Relaxed structures: P42/mnm MoO2(100) on P4/mmm PdHg(110)

5 cells of MoO2(100) on 4 of PdHg(110), with [01-1] along [1-11]; the film is strained by +2.6% and −4.7% in the plane and +1.2% along its normal. The learned potential PET-MAD placed the film on the substrate, for up to three pairs of terminations. DFT then relaxed up to 6 Å on each side of the interface, with the rest of the substrate held and the rest of the film rigid, and the same atoms of each slab alone.

The interface (24 Hg, 25 Mo, 50 O and 24 Pd atoms), relaxed in r2SCAN+rVV10:
123
Lattice="3.7907 4.2849 0 -7.5815 8.5698 0 0 0 40.32" pbc="T T F"
Hg -1.901 4.283 7.302
Hg 1.889 4.283 7.302
Hg -5.692 8.568 7.302
Hg -1.901 8.568 7.302
Pd -0.008 2.143 7.657
Pd -3.798 6.428 7.657
Pd -0.008 6.428 7.657
Pd -3.798 10.713 7.657
Pd -0.005 4.285 9.632
Pd 3.786 4.285 9.632
Pd -3.795 8.57 9.632
Pd -0.005 8.57 9.632
Hg 1.891 2.142 9.651
Hg -1.9 6.427 9.651
Hg 1.891 6.427 9.651
Hg -1.9 10.711 9.651
Pd -0.003 2.141 11.77
Hg -1.898 4.284 11.766
Hg 1.893 4.284 11.766
Pd -3.794 6.426 11.77
Pd -0.003 6.426 11.77
Hg -5.689 8.569 11.766
Hg -1.898 8.569 11.766
Pd -3.794 10.711 11.77
Hg 1.891 2.152 13.892
Pd -0.003 4.276 13.927
Pd 3.779 4.291 13.904
Hg -5.684 6.427 13.888
Hg -1.9 6.405 13.896
Hg 1.886 6.417 13.903
Pd 0.009 8.549 13.898
Pd -3.805 8.569 13.896
Pd 0.003 2.15 16.007
Pd -3.799 6.405 15.998
Pd -0.026 6.37 16.033
Hg -1.893 8.543 15.964
Hg -5.715 8.602 16.011
Pd -3.783 10.734 15.987
Hg -1.914 4.234 16.05
Hg 1.913 4.292 16.054
Pd -3.77 8.564 17.932
Pd 0.02 4.202 18.048
Pd -0.078 8.512 18.005
Pd 0.001 0.105 18.087
Hg -5.677 6.453 18.129
Hg -1.987 6.354 18.211
Hg 1.804 6.41 18.315
Hg -5.551 10.738 18.267
O 0.489 0.632 20.377
O -0.177 3.329 20.352
O -1.61 8.443 20.37
O -2.545 10.966 20.444
O -1.091 5.807 20.468
Mo 0.51 2.08 21.703
Mo -0.308 4.606 21.791
Mo -1.018 7.236 21.772
Mo -6.394 8.063 21.797
Mo -1.772 9.776 21.771
O 1.327 3.761 22.437
O 0.554 6.281 22.447
O -5.504 9.716 22.433
O -3.95 4.624 22.461
O -4.766 7.182 22.456
O -0.652 1.616 23.058
O -1.486 4.139 23.125
O -2.195 6.763 23.088
O -2.948 9.296 23.087
O -3.779 11.852 23.124
Mo 2.344 4.346 24.159
Mo -2.958 5.164 24.174
Mo 1.623 6.707 24.161
Mo -3.715 7.675 24.169
Mo -4.457 10.146 24.169
O 1.678 2.605 25.095
O 0.167 7.742 25.109
O 0.862 5.151 25.166
O -4.427 6.027 25.152
O -5.19 8.575 25.163
O -0.231 0.453 25.579
O -0.995 2.985 25.578
O -1.754 5.589 25.579
O -2.507 8.142 25.587
O -3.278 10.698 25.573
Mo 0.445 2.067 26.619
Mo -0.313 4.638 26.619
Mo -1.071 7.209 26.619
Mo -6.378 8.066 26.619
Mo -1.829 9.78 26.619
O 1.091 3.686 27.706
O 0.333 6.257 27.706
O -4.974 7.114 27.706
O -0.425 8.828 27.706
O -5.733 9.685 27.706
O -0.791 1.523 28.067
O -1.549 4.095 28.067
O -2.307 6.665 28.067
O -3.065 9.236 28.067
O -3.823 11.807 28.067
Mo 2.329 4.188 29.068
Mo -2.978 5.045 29.068
Mo 1.571 6.758 29.068
Mo -3.736 7.615 29.068
Mo -4.494 10.186 29.068
O 1.678 2.569 30.215
O 0.92 5.14 30.215
O -4.387 5.997 30.215
O 0.162 7.711 30.215
O -5.145 8.568 30.215
O -0.305 0.426 30.677
O -1.063 2.997 30.677
O -1.821 5.567 30.677
O -2.579 8.139 30.677
O -3.337 10.709 30.677
Mo 0.45 2.077 31.513
Mo -0.308 4.648 31.513
Mo -1.066 7.219 31.513
Mo -6.373 8.076 31.513
Mo -1.824 9.79 31.513
O 0.283 3.42 32.856
O -0.475 5.991 32.856
O -5.782 6.848 32.856
O -1.233 8.562 32.856
O -6.54 9.419 32.856

The strained slab of P42/mnm MoO2(100) alone (25 Mo and 50 O atoms), relaxed in r2SCAN+rVV10:
75
Lattice="3.7907 4.2849 0 -7.5815 8.5698 0 0 0 25.6" pbc="T T F"
O -0.14 3.26 6.609
O -1.665 8.396 6.607
O 0.522 0.628 6.678
O -2.534 10.965 6.689
O -1.16 5.737 6.778
Mo 0.563 2.062 7.956
Mo -0.267 4.538 7.994
Mo -1.027 7.235 7.976
Mo -6.367 8.027 8.037
Mo -1.73 9.751 7.967
O 0.549 6.252 8.649
O 1.386 3.744 8.672
O -3.92 4.591 8.678
O -4.728 7.155 8.675
O -5.45 9.687 8.657
O -0.618 1.59 9.291
O -1.447 4.117 9.325
O -2.159 6.715 9.307
O -2.896 9.284 9.309
O -3.743 11.815 9.368
Mo 2.374 4.33 10.386
Mo -2.92 5.105 10.391
Mo 1.633 6.677 10.373
Mo -3.694 7.677 10.388
Mo -4.415 10.092 10.388
O 1.72 2.575 11.307
O 0.19 7.708 11.33
O 0.89 5.127 11.382
O -4.384 6.003 11.354
O -5.16 8.542 11.385
O -0.201 0.427 11.799
O -0.967 2.954 11.792
O -1.724 5.555 11.793
O -2.475 8.118 11.804
O -3.245 10.664 11.793
Mo 0.474 2.037 12.837
Mo -0.284 4.607 12.837
Mo -1.042 7.178 12.837
Mo -6.349 8.036 12.837
Mo -1.801 9.749 12.837
O 1.12 3.656 13.924
O 0.362 6.227 13.924
O -4.946 7.084 13.924
O -0.397 8.798 13.924
O -5.704 9.655 13.924
O -0.762 1.493 14.286
O -1.52 4.064 14.286
O -2.278 6.635 14.286
O -3.036 9.206 14.286
O -3.794 11.777 14.286
Mo 2.358 4.157 15.286
Mo -2.949 5.014 15.286
Mo 1.6 6.728 15.286
Mo -3.707 7.585 15.286
Mo -4.465 10.156 15.286
O 1.707 2.539 16.434
O 0.949 5.11 16.434
O -4.358 5.967 16.434
O 0.191 7.681 16.434
O -5.116 8.538 16.434
O -0.276 0.395 16.895
O -1.034 2.966 16.895
O -1.792 5.537 16.895
O -2.55 8.108 16.895
O -3.309 10.679 16.895
Mo 0.479 2.047 17.732
Mo -0.279 4.618 17.732
Mo -1.037 7.189 17.732
Mo -6.344 8.046 17.732
Mo -1.796 9.76 17.732
O 0.312 3.39 19.074
O -0.446 5.961 19.074
O -5.753 6.818 19.074
O -1.204 8.532 19.074
O -6.511 9.389 19.074
